Relaxed surfaces of HfNbSn (I4/mmm)

Miller indices refer to the conventional cell with roughly a = 4.1 Å, c = 15.3 Å. A slab's termination, or an adsorbate's site, needn't be the most stable one. Unless it was free, the lattice is the bulk crystal's, which may come from another functional.

A (112) slab with Hf2Sn4 beyond the crystal's formula (10 Hf, 8 Nb and 12 Sn atoms), relaxed in r2SCAN:
30
Lattice="5.7273 0 0 0 8.1569 0 0 0 26.9153" pbc="T T F"
Sn 0.285 1.203 7.298
Sn 4.509 6.755 7.696
Hf 3.085 1.361 7.928
Nb 1.552 6.771 8.352
Sn 2.902 4.22 8.468
Hf 0.056 3.884 8.566
Hf 0.104 0.441 10.275
Sn 2.966 0.031 10.383
Nb 4.406 5.692 10.671
Nb 1.574 5.661 10.83
Hf 2.937 2.821 11.182
Sn 0.062 3.193 11.327
Sn 0.018 7.144 12.855
Hf 2.885 7.527 13.124
Nb 1.432 4.638 13.458
Nb 4.295 4.638 13.458
Hf 5.706 1.75 13.792
Sn 2.846 2.133 14.061
Sn 2.802 6.083 15.588
Hf 5.654 6.455 15.733
Nb 1.29 3.615 16.086
Nb 4.185 3.584 16.244
Sn 5.625 1.088 16.533
Hf 2.759 0.678 16.64
Hf 2.808 5.392 18.349
Sn 5.689 5.056 18.447
Nb 1.312 2.505 18.564
Hf 5.506 7.916 18.988
Sn 4.082 2.522 19.22
Sn 2.579 8.073 19.617

A (112) slab with Hf8Sn4 beyond the crystal's formula (20 Hf, 12 Nb and 16 Sn atoms), relaxed in r2SCAN:
48
Lattice="5.7273 0 0 0 16.3138 0 0 0 24.2339" pbc="T T F"
Sn 0.093 1.032 7.196
Sn 5.635 9.189 7.196
Hf 2.941 1.409 7.99
Hf 2.787 9.566 7.99
Hf 1.181 6.691 8.223
Nb 4.146 6.854 8.185
Hf 4.547 14.848 8.223
Nb 1.581 15.011 8.185
Sn 2.844 4.266 8.322
Sn 2.883 12.423 8.322
Hf 5.707 3.616 8.66
Hf 0.02 11.773 8.66
Hf 0.174 0.519 10.196
Hf 5.553 8.675 10.196
Sn 2.721 8.092 10.399
Sn 3.006 16.249 10.399
Nb 4.338 5.645 10.683
Nb 1.389 13.802 10.683
Nb 1.503 5.532 10.877
Nb 4.224 13.689 10.877
Hf 2.838 2.803 10.987
Hf 2.89 10.96 10.987
Sn 5.714 3.115 11.484
Sn 0.014 11.272 11.484
Sn 0.014 7.167 12.75
Sn 5.714 15.323 12.75
Hf 2.89 7.479 13.247
Hf 2.838 15.636 13.247
Nb 4.224 4.75 13.357
Nb 1.503 12.907 13.357
Nb 1.389 4.637 13.551
Nb 4.338 12.793 13.551
Sn 3.006 2.19 13.834
Sn 2.721 10.347 13.834
Hf 0.174 1.606 14.038
Hf 5.553 9.763 14.038
Hf 0.02 6.666 15.574
Hf 5.707 14.823 15.574
Sn 2.883 6.015 15.912
Sn 2.844 14.172 15.912
Nb 1.581 3.427 16.049
Hf 4.547 3.591 16.011
Nb 4.146 11.584 16.049
Hf 1.181 11.747 16.011
Hf 2.941 0.716 16.244
Hf 2.787 8.873 16.244
Sn 0.093 1.093 17.038
Sn 5.635 9.25 17.038

A (112) slab with Hf12Sn6 beyond the crystal's formula (22 Hf, 10 Nb and 16 Sn atoms), relaxed in r2SCAN:
48
Lattice="8.1569 0 0 0 11.4546 0 0 0 24.2339" pbc="T T F"
Sn 1.06 5.595 7.211
Sn 1.008 11.291 7.178
Hf 1.405 2.67 7.984
Hf 6.829 4.092 8.033
Hf 1.418 8.471 7.993
Hf 6.657 1.011 8.242
Hf 6.704 6.908 8.23
Nb 6.83 9.771 8.158
Sn 4.25 8.485 8.312
Sn 4.245 2.725 8.366
Hf 3.654 5.605 8.651
Hf 3.575 11.318 8.664
Hf 0.505 5.52 10.232
Hf 0.538 11.239 10.191
Sn 8.052 2.687 10.366
Sn 8.102 8.423 10.406
Nb 5.626 4.302 10.716
Nb 5.649 10.032 10.666
Nb 5.516 1.454 10.895
Nb 5.548 7.192 10.876
Hf 2.776 2.844 10.983
Hf 2.81 8.582 10.997
Sn 3.113 5.716 11.463
Sn 3.107 11.443 11.499
Sn 7.175 0.012 12.735
Sn 7.169 5.738 12.771
Hf 7.472 2.872 13.237
Hf 7.506 8.61 13.251
Nb 4.766 10.001 13.339
Nb 4.734 4.262 13.358
Nb 4.656 7.153 13.518
Nb 4.633 1.422 13.568
Sn 2.18 3.032 13.828
Sn 2.23 8.768 13.868
Hf 1.587 0.216 14.043
Hf 1.62 5.934 14.002
Hf 6.707 0.137 15.57
Hf 6.628 5.849 15.583
Sn 6.032 2.97 15.922
Sn 6.037 8.73 15.868
Hf 3.578 4.546 16.004
Hf 3.624 10.443 15.992
Nb 3.452 1.684 16.076
Hf 0.707 2.984 16.241
Hf 3.453 7.363 16.201
Hf 0.72 8.785 16.25
Sn 1.065 5.859 17.023
Sn 1.117 0.163 17.056

A (112) slab with Sn8 beyond the crystal's formula (16 Hf, 16 Nb and 24 Sn atoms), relaxed in r2SCAN:
56
Lattice="8.1569 0 0 0 11.4546 0 0 0 27.5461" pbc="T T F"
Sn 5.545 2.872 7.325
Sn 5.566 8.6 7.315
Sn 6.636 0.022 7.367
Sn 6.638 5.74 7.367
Sn 0.109 2.868 8.929
Sn 0.112 8.595 8.927
Hf 0.421 0.004 9.632
Hf 0.423 5.731 9.633
Nb 5.707 1.483 9.881
Nb 5.711 4.267 9.874
Nb 5.708 7.211 9.876
Nb 5.712 9.993 9.87
Sn 3.257 0.007 10.045
Sn 3.257 5.735 10.046
Hf 2.735 2.871 10.288
Hf 2.737 8.598 10.285
Hf 7.644 2.869 11.859
Hf 7.644 8.596 11.857
Sn 7.091 0.005 12.026
Sn 7.091 5.733 12.026
Nb 4.586 1.419 12.44
Nb 4.589 4.304 12.432
Nb 4.587 7.148 12.438
Nb 4.59 10.03 12.43
Hf 1.775 0 12.67
Hf 1.775 5.728 12.67
Sn 2.108 2.864 13.116
Sn 2.108 8.591 13.113
Sn 6.162 2.864 14.432
Sn 6.163 8.591 14.432
Hf 6.495 0 14.877
Hf 6.495 5.728 14.876
Nb 3.681 1.425 15.117
Nb 3.685 4.309 15.108
Nb 3.682 7.152 15.114
Nb 3.685 10.036 15.106
Sn 1.18 5.723 15.519
Sn 1.18 11.45 15.52
Hf 0.627 2.859 15.689
Hf 0.628 8.586 15.688
Hf 5.535 2.858 17.261
Hf 5.535 8.585 17.259
Sn 5.013 5.721 17.502
Sn 5.013 11.448 17.502
Nb 2.558 1.46 17.675
Nb 2.562 4.242 17.668
Nb 2.558 7.187 17.672
Nb 2.563 9.971 17.666
Hf 7.85 5.723 17.914
Hf 7.85 11.45 17.914
Sn 0.003 2.859 18.619
Sn 0.003 8.586 18.618
Sn 2.713 2.852 20.227
Sn 1.638 5.712 20.178
Sn 2.721 8.58 20.221
Sn 1.636 11.435 20.179

A (112) slab with Hf4Sn2 beyond the crystal's formula (12 Hf, 8 Nb and 10 Sn atoms), relaxed in r2SCAN:
30
Lattice="5.7273 0 0 0 8.1569 0 0 0 26.9153" pbc="T T F"
Sn 0.003 1.078 7.247
Hf 2.84 1.444 7.943
Hf 4.393 6.748 8.151
Nb 1.434 6.799 8.233
Sn 2.881 4.26 8.406
Hf 0.036 3.738 8.589
Hf 0.066 0.476 10.28
Sn 2.922 8.14 10.321
Nb 4.252 5.626 10.824
Nb 1.421 5.657 10.757
Hf 2.839 2.792 11.118
Sn 5.713 3.175 11.365
Sn 5.722 7.14 12.874
Hf 2.852 7.543 13.096
Nb 1.432 4.638 13.458
Nb 4.295 4.638 13.458
Hf 0.012 1.733 13.82
Sn 2.869 2.136 14.041
Sn 2.878 6.101 15.551
Hf 0.024 6.485 15.797
Nb 4.338 3.65 16.091
Nb 1.443 3.619 16.158
Hf 2.798 0.643 16.635
Sn 5.668 1.137 16.594
Hf 2.828 5.538 18.326
Sn 5.71 5.017 18.509
Nb 1.43 2.477 18.682
Hf 4.197 2.529 18.764
Hf 0.024 7.833 18.972
Sn 2.861 0.041 19.668

A (112) slab with Hf8Sn4 beyond the crystal's formula (14 Hf, 6 Nb and 10 Sn atoms), relaxed in r2SCAN:
30
Lattice="5.7273 0 0 0 8.1569 0 0 0 26.9153" pbc="T T F"
Sn 0 1.086 7.213
Hf 2.864 1.431 7.911
Hf 1.387 6.748 8.102
Hf 4.34 6.748 8.102
Sn 2.864 4.217 8.45
Hf 0 3.697 8.598
Hf 0 0.473 10.284
Sn 2.864 8.111 10.288
Nb 1.449 5.62 10.799
Nb 4.278 5.62 10.799
Hf 2.864 2.762 11.126
Sn 0 3.158 11.382
Sn 0 7.134 12.866
Hf 2.864 7.558 13.078
Nb 1.432 4.638 13.458
Nb 4.295 4.638 13.458
Hf 0 1.718 13.837
Sn 2.864 2.143 14.049
Sn 2.864 6.118 15.533
Hf 0 6.515 15.789
Nb 1.414 3.657 16.116
Nb 4.313 3.657 16.116
Hf 2.864 0.646 16.631
Sn 0 1.165 16.627
Hf 2.864 5.579 18.317
Sn 0 5.06 18.466
Hf 1.476 2.529 18.813
Hf 4.251 2.529 18.813
Hf 0 7.845 19.004
Sn 2.864 0.034 19.702

A (112) slab (10 Hf, 10 Nb and 10 Sn atoms), relaxed in r2SCAN:
30
Lattice="5.7273 0 0 0 8.1569 0 0 0 26.9153" pbc="T T F"
Sn 0 1.065 7.288
Hf 2.864 1.465 7.981
Nb 1.362 6.788 8.279
Nb 4.365 6.788 8.279
Sn 2.864 4.311 8.363
Hf 0 3.799 8.577
Hf 0 0.472 10.295
Sn 2.864 8.155 10.346
Nb 1.448 5.658 10.789
Nb 4.279 5.658 10.789
Hf 2.864 2.807 11.104
Sn 0 3.188 11.349
Sn 0 7.142 12.887
Hf 2.864 7.535 13.112
Nb 1.432 4.638 13.458
Nb 4.295 4.638 13.458
Hf 0 1.741 13.803
Sn 2.864 2.135 14.028
Sn 2.864 6.088 15.566
Hf 0 6.469 15.811
Nb 1.416 3.618 16.126
Nb 4.312 3.618 16.126
Hf 2.864 0.648 16.62
Sn 0 1.122 16.57
Hf 2.864 5.478 18.338
Nb 1.502 2.488 18.637
Nb 4.226 2.488 18.637
Sn 0 4.965 18.552
Hf 0 7.811 18.935
Sn 2.864 0.054 19.628

A (112) slab with Hf4Sn8 beyond the crystal's formula (16 Hf, 12 Nb and 20 Sn atoms), relaxed in r2SCAN:
48
Lattice="8.1569 0 0 0 11.4546 0 0 0 24.2339" pbc="T T F"
Sn 1.017 0 7.201
Sn 1.449 5.727 7.335
Sn 6.895 4.264 7.847
Sn 6.895 7.19 7.847
Hf 1.436 2.824 7.97
Hf 1.436 8.63 7.97
Nb 6.771 1.332 8.281
Nb 6.771 10.122 8.281
Sn 4.277 2.787 8.384
Sn 4.277 8.668 8.384
Hf 3.67 0 8.649
Hf 4.09 5.727 8.626
Hf 0.48 0 10.171
Hf 0.462 5.727 10.286
Sn 8.153 2.84 10.438
Sn 8.153 8.615 10.438
Nb 5.655 4.248 10.746
Nb 5.655 7.206 10.746
Nb 5.613 1.414 10.774
Nb 5.613 10.041 10.774
Hf 2.864 2.871 10.984
Hf 2.864 8.584 10.984
Sn 3.176 5.727 11.398
Sn 3.106 0 11.462
Sn 7.176 0 12.772
Sn 7.106 5.727 12.836
Hf 7.418 2.871 13.249
Hf 7.418 8.584 13.249
Nb 4.669 1.414 13.46
Nb 4.627 4.248 13.488
Nb 4.627 7.206 13.488
Nb 4.669 10.041 13.46
Sn 2.129 2.84 13.796
Sn 2.129 8.615 13.796
Hf 1.662 5.727 13.948
Hf 1.645 0 14.063
Hf 6.612 0 15.585
Hf 6.192 5.727 15.608
Sn 6.005 2.787 15.85
Sn 6.005 8.668 15.85
Nb 3.511 1.332 15.953
Nb 3.511 10.122 15.953
Hf 0.689 2.824 16.264
Hf 0.689 8.63 16.264
Sn 3.387 4.264 16.387
Sn 3.387 7.19 16.387
Sn 0.676 5.727 16.899
Sn 1.108 0 17.033

A (112) slab with Hf2Sn2 beyond the crystal's formula (18 Hf, 16 Nb and 18 Sn atoms), relaxed in r2SCAN:
52
Lattice="5.7273 0 0 0 16.3138 0 0 0 26.9153" pbc="T T F"
Sn 0 9.166 7.245
Hf 2.864 9.708 8.041
Nb 1.384 6.803 8.299
Nb 4.344 6.803 8.299
Sn 2.864 4.25 8.396
Sn 2.864 12.586 8.513
Hf 0 4.184 8.624
Hf 0 11.682 8.733
Sn 2.864 16.258 9.881
Hf 0 8.669 10.285
Sn 2.864 8.157 10.378
Hf 0 0.318 10.554
Nb 1.44 5.669 10.815
Nb 4.288 5.669 10.815
Nb 1.417 13.827 10.796
Nb 4.31 13.827 10.796
Hf 2.864 10.973 11.049
Hf 2.864 2.676 11.098
Sn 0 3.145 11.269
Sn 0 11.293 11.509
Sn 0 7.16 12.897
Hf 2.864 15.765 12.857
Sn 0 15.255 12.992
Hf 2.864 7.526 13.147
Nb 1.432 4.638 13.458
Nb 4.295 4.638 13.458
Nb 1.432 12.795 13.458
Nb 4.295 12.795 13.458
Hf 0 1.751 13.768
Sn 2.864 10.335 13.923
Sn 2.864 2.116 14.018
Hf 0 9.825 14.058
Sn 2.864 14.297 15.406
Sn 2.864 6.131 15.646
Hf 0 6.601 15.817
Hf 0 14.618 15.867
Nb 1.424 3.607 16.1
Nb 4.303 3.607 16.1
Nb 1.447 11.763 16.12
Nb 4.281 11.763 16.12
Hf 2.864 8.959 16.361
Sn 0 1.119 16.537
Hf 2.864 0.607 16.631
Sn 0 9.333 17.034
Hf 2.864 13.908 18.183
Hf 2.864 5.092 18.292
Sn 0 13.004 18.403
Sn 0 5.027 18.519
Nb 1.48 2.474 18.616
Nb 4.247 2.474 18.616
Hf 0 15.882 18.874
Sn 2.864 0.11 19.67
